Relaxed point defects in Pb4PtIr3O14 (R-3m)

Each is one defect in a periodic cell, named by the atoms that it adds and removes. Nearby atoms may have rearranged, and its site needn't be the most stable one. Unless it was free, the lattice is the bulk crystal's, which may come from another functional.

One Pb vacancy (Ir12O56Pb15Pt4, net moment 1.1 μB), relaxed in r2SCAN:
87
Lattice="-7.2883 -4.2079 5.9266 0 8.4158 5.9266 -7.2883 4.2079 -5.9266" pbc="T T T"
Ir -7.288 2.104 -2.963
Ir -9.126 5.244 -2.953
Ir -5.476 5.265 -2.942
O -8.796 3.321 -2.47
O -5.815 3.351 -2.492
O -7.293 5.919 -2.521
O -7.285 1.728 -1.019
O -9.437 5.4 -1.012
O -5.147 5.435 -1.005
O -3.644 2.121 -0.779
O -10.932 1.991 -0.675
O -7.211 8.497 -0.692
Pt -7.264 0 0
Pb -3.644 0 0
Pt -0.025 0 0
Pb -12.715 2.974 0.038
Pb -9.15 2.974 0.038
Pb -5.473 3.152 -0.001
Pt -10.932 6.285 -0.012
Pb -7.288 6.312 0
Pb -9.103 9.471 0.001
O -7.366 4.126 0.692
O -5.773 0.879 1.025
O -1.516 0.879 1.025
O -10.932 4.531 1
O -3.644 4.587 1.022
O -9.43 7.188 1.005
O -5.139 7.224 1.012
O -7.292 10.895 1.019
O -13.152 0.917 1.055
O -8.713 0.917 1.055
O -3.644 0.364 2.515
O -12.411 2.961 2.504
O -9.454 2.961 2.504
O -5.121 2.953 2.506
O -2.168 2.953 2.506
O -7.283 6.705 2.521
O -8.762 9.273 2.492
O -5.781 9.303 2.47
O -10.932 0.404 2.682
Pb -10.932 -1.973 2.868
Ir -9.1 7.359 2.942
Ir -7.288 -2.104 2.963
Ir -5.45 1.036 2.974
Ir -9.1 1.057 2.984
Pb -14.561 4.208 2.963
Ir -10.932 4.208 2.963
Pb -7.304 4.208 2.963
Ir -3.644 4.208 2.963
Ir -5.45 7.38 2.953
Pb -10.932 10.389 3.058
O -10.932 8.012 3.245
O -8.762 -0.857 3.435
O -7.283 1.711 3.406
O -12.411 5.455 3.423
O -9.454 5.455 3.423
O -5.121 5.463 3.421
O -2.168 5.463 3.421
O -3.644 8.052 3.412
O -5.781 -0.887 3.456
O -7.292 -2.48 4.907
O -9.43 1.227 4.921
O -5.139 1.192 4.914
O -3.644 3.829 4.904
O -10.932 3.885 4.926
O -13.152 7.499 4.872
O -8.713 7.499 4.872
O -5.773 7.537 4.902
O -1.516 7.537 4.902
O -7.366 4.289 5.234
Pb -9.103 -1.055 5.926
Pt -10.932 2.131 5.938
Pb -7.288 2.104 5.927
Pb -5.473 5.263 5.927
Pb -12.715 5.441 5.889
Pb -9.15 5.441 5.889
O -7.211 -0.081 6.619
O -10.932 6.425 6.601
O -3.644 6.295 6.706
O -9.437 3.016 6.939
O -5.147 2.981 6.932
O -7.285 6.688 6.946
O -7.293 2.497 8.447
O -8.796 5.095 8.397
O -5.815 5.065 8.418
Ir -9.126 3.172 8.879
Ir -5.476 3.151 8.869
